Relaxed structures from a DFT study of these cases:
- H2 adsorbed on bare TiC(100)
- the reaction H2 → H* + H* on bare TiC(100)

They can include metastable forms and reference structures, such as a clean host or a free molecule. Learned potentials proposed many of the starting structures, and made any amorphous part.

A slab (C52H2Ti52), relaxed in r2SCAN+rVV10 with the first 52 atoms held:
106
Lattice="11.0156 0 0 0 11.0156 0 0 0 22.5" pbc="T T F"
C 0 0 6
Ti 2.118 0.424 6
C 4.237 0.847 6
Ti 6.355 1.271 6
C 8.474 1.695 6
Ti 10.592 2.118 6
C 1.695 2.542 6
Ti 3.813 2.966 6
C 5.932 3.389 6
Ti 8.05 3.813 6
C 10.168 4.237 6
Ti 1.271 4.66 6
C 3.389 5.084 6
Ti 5.508 5.508 6
C 7.626 5.932 6
Ti 9.745 6.355 6
C 0.847 6.779 6
Ti 2.966 7.203 6
C 5.084 7.626 6
Ti 7.203 8.05 6
C 9.321 8.474 6
Ti 0.424 8.897 6
C 2.542 9.321 6
Ti 4.66 9.745 6
C 6.779 10.168 6
Ti 8.897 10.592 6
Ti 0 0 8.16
C 2.118 0.424 8.16
Ti 4.237 0.847 8.16
C 6.355 1.271 8.16
Ti 8.474 1.695 8.16
C 10.592 2.118 8.16
Ti 1.695 2.542 8.16
C 3.813 2.966 8.16
Ti 5.932 3.389 8.16
C 8.05 3.813 8.16
Ti 10.168 4.237 8.16
C 1.271 4.66 8.16
Ti 3.389 5.084 8.16
C 5.508 5.508 8.16
Ti 7.626 5.932 8.16
C 9.745 6.355 8.16
Ti 0.847 6.779 8.16
C 2.966 7.203 8.16
Ti 5.084 7.626 8.16
C 7.203 8.05 8.16
Ti 9.321 8.474 8.16
C 0.424 8.897 8.16
Ti 2.542 9.321 8.16
C 4.66 9.745 8.16
Ti 6.779 10.168 8.16
C 8.897 10.592 8.16
C -0.001 -0.001 10.321
Ti 2.119 0.424 10.296
C 4.237 0.847 10.319
Ti 6.356 1.271 10.297
C 8.474 1.694 10.32
Ti 10.592 2.119 10.297
C 1.695 2.542 10.319
Ti 3.813 2.966 10.297
C 5.932 3.389 10.319
Ti 8.051 3.812 10.297
C 10.168 4.237 10.32
Ti 1.271 4.66 10.297
C 3.39 5.084 10.319
Ti 5.508 5.507 10.296
C 7.627 5.932 10.32
Ti 9.743 6.361 10.302
C 0.847 6.779 10.32
Ti 2.967 7.203 10.297
C 5.084 7.626 10.318
Ti 7.207 8.051 10.301
C 9.321 8.474 10.319
Ti 0.419 8.897 10.302
C 2.543 9.321 10.319
Ti 4.659 9.744 10.297
C 6.78 10.168 10.321
Ti 8.898 10.587 10.302
Ti 0.003 0.003 12.397
Ti 4.236 0.847 12.398
Ti 8.474 1.694 12.398
Ti 1.695 2.543 12.398
Ti 5.931 3.389 12.398
Ti 10.168 4.238 12.398
Ti 3.39 5.084 12.398
Ti 7.623 5.929 12.396
Ti 0.852 6.778 12.396
Ti 5.085 7.627 12.397
Ti 9.321 8.474 12.433
Ti 2.541 9.32 12.397
Ti 6.774 10.169 12.396
C 2.118 0.425 12.501
C 6.354 1.271 12.501
C 10.593 2.119 12.502
C 3.813 2.966 12.502
C 8.049 3.813 12.502
C 1.272 4.66 12.5
C 5.508 5.507 12.501
C 9.746 6.35 12.509
C 2.966 7.201 12.501
C 7.194 8.048 12.499
C 0.432 8.899 12.499
C 4.66 9.746 12.501
C 8.896 10.597 12.509
H 9.398 8.102 14.645
H 9.247 8.845 14.646

A slab (C52H2Ti52), relaxed in r2SCAN+rVV10 with the first 52 atoms held:
106
Lattice="11.0156 0 0 0 11.0156 0 0 0 22.5" pbc="T T F"
C 0 0 6
Ti 2.118 0.424 6
C 4.237 0.847 6
Ti 6.355 1.271 6
C 8.474 1.695 6
Ti 10.592 2.118 6
C 1.695 2.542 6
Ti 3.813 2.966 6
C 5.932 3.389 6
Ti 8.05 3.813 6
C 10.168 4.237 6
Ti 1.271 4.66 6
C 3.389 5.084 6
Ti 5.508 5.508 6
C 7.626 5.932 6
Ti 9.745 6.355 6
C 0.847 6.779 6
Ti 2.966 7.203 6
C 5.084 7.626 6
Ti 7.203 8.05 6
C 9.321 8.474 6
Ti 0.424 8.897 6
C 2.542 9.321 6
Ti 4.66 9.745 6
C 6.779 10.168 6
Ti 8.897 10.592 6
Ti 0 0 8.16
C 2.118 0.424 8.16
Ti 4.237 0.847 8.16
C 6.355 1.271 8.16
Ti 8.474 1.695 8.16
C 10.592 2.118 8.16
Ti 1.695 2.542 8.16
C 3.813 2.966 8.16
Ti 5.932 3.389 8.16
C 8.05 3.813 8.16
Ti 10.168 4.237 8.16
C 1.271 4.66 8.16
Ti 3.389 5.084 8.16
C 5.508 5.508 8.16
Ti 7.626 5.932 8.16
C 9.745 6.355 8.16
Ti 0.847 6.779 8.16
C 2.966 7.203 8.16
Ti 5.084 7.626 8.16
C 7.203 8.05 8.16
Ti 9.321 8.474 8.16
C 0.424 8.897 8.16
Ti 2.542 9.321 8.16
C 4.66 9.745 8.16
Ti 6.779 10.168 8.16
C 8.897 10.592 8.16
C 0 -0.001 10.321
Ti 2.118 0.424 10.297
C 4.237 0.847 10.319
Ti 6.355 1.271 10.297
C 8.474 1.695 10.319
Ti 10.592 2.119 10.297
C 1.695 2.542 10.319
Ti 3.813 2.966 10.297
C 5.932 3.389 10.319
Ti 8.05 3.812 10.297
C 10.168 4.237 10.319
Ti 1.271 4.66 10.296
C 3.39 5.084 10.319
Ti 5.508 5.508 10.297
C 7.627 5.932 10.32
Ti 9.744 6.36 10.302
C 0.847 6.78 10.321
Ti 2.966 7.203 10.297
C 5.084 7.626 10.319
Ti 7.208 8.051 10.302
C 9.321 8.474 10.319
Ti 0.419 8.896 10.302
C 2.542 9.32 10.32
Ti 4.659 9.744 10.297
C 6.78 10.168 10.321
Ti 8.898 10.587 10.302
Ti 0.002 0.004 12.397
Ti 4.236 0.848 12.398
Ti 8.474 1.694 12.397
Ti 1.695 2.543 12.398
Ti 5.931 3.389 12.398
Ti 10.168 4.238 12.397
Ti 3.39 5.084 12.398
Ti 7.624 5.928 12.396
Ti 0.851 6.776 12.396
Ti 5.085 7.627 12.398
Ti 9.321 8.474 12.434
Ti 2.541 9.32 12.398
Ti 6.775 10.171 12.396
C 2.118 0.425 12.501
C 6.354 1.271 12.501
C 10.593 2.118 12.502
C 3.813 2.966 12.502
C 8.049 3.813 12.501
C 1.272 4.66 12.5
C 5.508 5.507 12.501
C 9.746 6.347 12.502
C 2.966 7.201 12.501
C 7.196 8.049 12.506
C 0.43 8.899 12.506
C 4.66 9.746 12.501
C 8.895 10.6 12.502
H 9.68 8.348 14.645
H 8.964 8.596 14.646

A slab (C52H2Ti52), relaxed in r2SCAN+rVV10 with the first 52 atoms held:
106
Lattice="11.0156 0 0 0 11.0156 0 0 0 22.5" pbc="T T F"
C 0 0 6
Ti 2.118 0.424 6
C 4.237 0.847 6
Ti 6.355 1.271 6
C 8.474 1.695 6
Ti 10.592 2.118 6
C 1.695 2.542 6
Ti 3.813 2.966 6
C 5.932 3.389 6
Ti 8.05 3.813 6
C 10.168 4.237 6
Ti 1.271 4.66 6
C 3.389 5.084 6
Ti 5.508 5.508 6
C 7.626 5.932 6
Ti 9.745 6.355 6
C 0.847 6.779 6
Ti 2.966 7.203 6
C 5.084 7.626 6
Ti 7.203 8.05 6
C 9.321 8.474 6
Ti 0.424 8.897 6
C 2.542 9.321 6
Ti 4.66 9.745 6
C 6.779 10.168 6
Ti 8.897 10.592 6
Ti 0 0 8.16
C 2.118 0.424 8.16
Ti 4.237 0.847 8.16
C 6.355 1.271 8.16
Ti 8.474 1.695 8.16
C 10.592 2.118 8.16
Ti 1.695 2.542 8.16
C 3.813 2.966 8.16
Ti 5.932 3.389 8.16
C 8.05 3.813 8.16
Ti 10.168 4.237 8.16
C 1.271 4.66 8.16
Ti 3.389 5.084 8.16
C 5.508 5.508 8.16
Ti 7.626 5.932 8.16
C 9.745 6.355 8.16
Ti 0.847 6.779 8.16
C 2.966 7.203 8.16
Ti 5.084 7.626 8.16
C 7.203 8.05 8.16
Ti 9.321 8.474 8.16
C 0.424 8.897 8.16
Ti 2.542 9.321 8.16
C 4.66 9.745 8.16
Ti 6.779 10.168 8.16
C 8.897 10.592 8.16
C 0 0 10.318
Ti 2.113 0.423 10.302
C 4.237 0.847 10.319
Ti 6.355 1.27 10.297
C 8.474 1.694 10.321
Ti 10.593 2.114 10.302
C 1.694 2.542 10.32
Ti 3.813 2.966 10.297
C 5.931 3.389 10.319
Ti 8.05 3.813 10.297
C 10.168 4.237 10.319
Ti 1.271 4.661 10.297
C 3.389 5.085 10.319
Ti 5.508 5.508 10.297
C 7.626 5.931 10.319
Ti 9.745 6.354 10.297
C 0.848 6.779 10.319
Ti 2.966 7.202 10.296
C 5.085 7.626 10.319
Ti 7.203 8.05 10.297
C 9.321 8.474 10.32
Ti 0.423 8.902 10.302
C 2.541 9.321 10.32
Ti 4.661 9.745 10.297
C 6.779 10.168 10.319
Ti 8.903 10.593 10.302
Ti 0 0 12.433
Ti 4.235 0.847 12.398
Ti 8.47 1.698 12.396
Ti 1.698 2.547 12.396
Ti 5.931 3.39 12.398
Ti 10.168 4.235 12.397
Ti 3.39 5.085 12.398
Ti 7.626 5.931 12.398
Ti 0.847 6.78 12.398
Ti 5.086 7.626 12.398
Ti 9.318 8.469 12.397
Ti 2.546 9.318 12.396
Ti 6.78 10.169 12.398
C 2.125 0.425 12.505
C 6.355 1.272 12.502
C 10.591 2.126 12.504
C 3.813 2.967 12.5
C 8.048 3.814 12.5
C 1.273 4.661 12.5
C 5.508 5.508 12.501
C 9.744 6.355 12.502
C 2.967 7.203 12.502
C 7.202 8.049 12.502
C 0.425 8.89 12.503
C 4.661 9.743 12.5
C 8.891 10.591 12.505
H 10.685 0.187 14.618
H 0.33 10.832 14.621

A slab (C52H2Ti52), relaxed in r2SCAN+rVV10 with the first 52 atoms held:
106
Lattice="11.0156 0 0 0 11.0156 0 0 0 22.5" pbc="T T F"
C 0 0 6
Ti 2.118 0.424 6
C 4.237 0.847 6
Ti 6.355 1.271 6
C 8.474 1.695 6
Ti 10.592 2.118 6
C 1.695 2.542 6
Ti 3.813 2.966 6
C 5.932 3.389 6
Ti 8.05 3.813 6
C 10.168 4.237 6
Ti 1.271 4.66 6
C 3.389 5.084 6
Ti 5.508 5.508 6
C 7.626 5.932 6
Ti 9.745 6.355 6
C 0.847 6.779 6
Ti 2.966 7.203 6
C 5.084 7.626 6
Ti 7.203 8.05 6
C 9.321 8.474 6
Ti 0.424 8.897 6
C 2.542 9.321 6
Ti 4.66 9.745 6
C 6.779 10.168 6
Ti 8.897 10.592 6
Ti 0 0 8.16
C 2.118 0.424 8.16
Ti 4.237 0.847 8.16
C 6.355 1.271 8.16
Ti 8.474 1.695 8.16
C 10.592 2.118 8.16
Ti 1.695 2.542 8.16
C 3.813 2.966 8.16
Ti 5.932 3.389 8.16
C 8.05 3.813 8.16
Ti 10.168 4.237 8.16
C 1.271 4.66 8.16
Ti 3.389 5.084 8.16
C 5.508 5.508 8.16
Ti 7.626 5.932 8.16
C 9.745 6.355 8.16
Ti 0.847 6.779 8.16
C 2.966 7.203 8.16
Ti 5.084 7.626 8.16
C 7.203 8.05 8.16
Ti 9.321 8.474 8.16
C 0.424 8.897 8.16
Ti 2.542 9.321 8.16
C 4.66 9.745 8.16
Ti 6.779 10.168 8.16
C 8.897 10.592 8.16
C 0.001 0 10.33
Ti 2.124 0.429 10.295
C 4.238 0.849 10.317
Ti 6.352 1.273 10.293
C 8.471 1.694 10.319
Ti 10.592 2.118 10.285
C 1.697 2.543 10.318
Ti 3.816 2.964 10.293
C 5.931 3.388 10.318
Ti 8.044 3.808 10.295
C 10.167 4.237 10.33
Ti 1.278 4.65 10.292
C 3.394 5.082 10.318
Ti 5.501 5.503 10.289
C 7.628 5.931 10.329
Ti 9.74 6.349 10.302
C 0.844 6.781 10.344
Ti 2.977 7.202 10.292
C 5.084 7.626 10.319
Ti 7.191 8.052 10.292
C 9.324 8.471 10.344
Ti 0.428 8.903 10.304
C 2.54 9.322 10.329
Ti 4.667 9.749 10.29
C 6.775 10.17 10.318
Ti 8.89 10.603 10.292
Ti 11.01 0.046 12.386
Ti 4.24 0.854 12.396
Ti 8.463 1.698 12.394
Ti 1.706 2.54 12.394
Ti 5.929 3.384 12.395
Ti 10.174 4.192 12.385
Ti 3.4 5.075 12.395
Ti 7.579 5.919 12.385
Ti 0.907 6.74 12.382
Ti 5.085 7.627 12.394
Ti 9.262 8.513 12.382
Ti 2.59 9.334 12.386
Ti 6.769 10.179 12.395
C 2.125 0.435 12.5
C 6.351 1.272 12.501
C 10.592 2.119 12.496
C 3.817 2.966 12.5
C 8.044 3.803 12.499
C 1.283 4.654 12.5
C 5.51 5.507 12.498
C 2.977 7.196 12.502
C 7.193 8.057 12.501
C 4.659 9.747 12.499
C 8.886 10.599 12.502
C 9.743 6.352 12.566
C 0.428 8.903 12.565
H 9.636 6.181 13.67
H 0.498 9.021 13.678
